Relaxed surfaces of CdSbBiO6 (P312)

Miller indices refer to the conventional cell with roughly a = 5.4 Å, c = 4.8 Å. A slab's termination, or an adsorbate's site, needn't be the most stable one. Unless it was free, the lattice is the bulk crystal's, which may come from another functional.

A (0001) slab (6 Bi, 6 Cd, 36 O and 6 Sb atoms), relaxed in r2SCAN:
54
Lattice="5.4005 0 0 0 9.3539 0 0 0 28.8682" pbc="T T F"
Cd 0.022 0.002 8.103
O 1.692 6.547 8.432
O 4.293 7.601 8.414
O 2.112 9.314 8.412
O 4.41 1.819 8.465
O 1.588 2.883 8.488
O 4.698 4.586 8.522
Sb 0.007 3.143 9.623
Bi 0.01 6.186 9.562
Sb 2.68 7.768 9.591
Bi 2.68 1.61 9.65
O 0.97 7.79 10.64
O 3.503 9.282 10.629
O 0.842 1.634 10.697
O 3.618 6.412 10.697
O 3.752 3.019 10.762
O 0.795 4.601 10.752
Cd 2.715 4.697 12.015
Cd 5.384 9.336 12.072
O 4.486 1.715 13.342
O 1.667 3.015 13.328
O 4.648 4.604 13.328
O 1.78 6.414 13.315
O 4.357 7.694 13.328
O 1.963 9.284 13.327
Bi 2.699 1.557 14.443
Sb 0.003 3.116 14.429
Bi 0.001 6.234 14.426
Sb 2.698 7.793 14.44
O 3.744 3.017 15.54
O 0.737 4.607 15.541
O 3.615 6.392 15.526
O 1.034 7.692 15.54
O 3.452 9.281 15.54
O 0.92 1.737 15.553
Cd 2.717 4.659 16.796
Cd 5.385 0.02 16.853
O 4.349 7.696 18.106
O 1.905 9.278 18.116
O 4.482 1.735 18.172
O 1.73 3.113 18.228
O 4.598 4.605 18.239
O 1.858 6.311 18.171
Bi 0.02 6.287 19.218
Sb 2.693 7.82 19.245
Bi 2.69 1.509 19.306
Sb 0.02 3.091 19.278
O 3.403 9.263 20.346
O 1.008 1.87 20.436
O 3.691 6.496 20.403
O 1.112 7.56 20.38
O 3.808 2.924 20.454
O 0.589 4.637 20.456
Cd 2.678 4.679 20.765

A (0001) slab (3 Bi, 3 Cd, 18 O and 3 Sb atoms), relaxed in r2SCAN with the first 9 atoms held:
27
Lattice="5.4005 0 0 -2.7002 4.677 0 0 0 27.57" pbc="T T F"
O -0.915 1.724 12.033
O 1.665 3.023 12.033
O -0.75 4.607 12.033
Bi 2.7 1.559 13.136
Sb 0 3.118 13.136
O 0.915 1.724 14.239
O -1.665 3.023 14.239
O 0.75 4.607 14.239
Cd 0 0 15.537
O -0.896 1.749 7.252
O 1.634 3.026 7.252
O -0.737 4.578 7.252
Bi 2.7 1.559 8.222
Sb 0 3.118 8.345
O 0.939 1.727 9.462
O -1.674 3.001 9.462
O 0.735 4.626 9.462
Cd 0 0 10.593
O -0.696 1.593 17.092
O 1.668 3.278 17.092
O -0.973 4.483 17.092
Bi 2.7 1.559 17.893
Sb 0 3.118 18.158
O 1.033 1.862 19.3
O -1.604 2.851 19.3
O 0.571 4.641 19.3
Cd 0 0 19.41
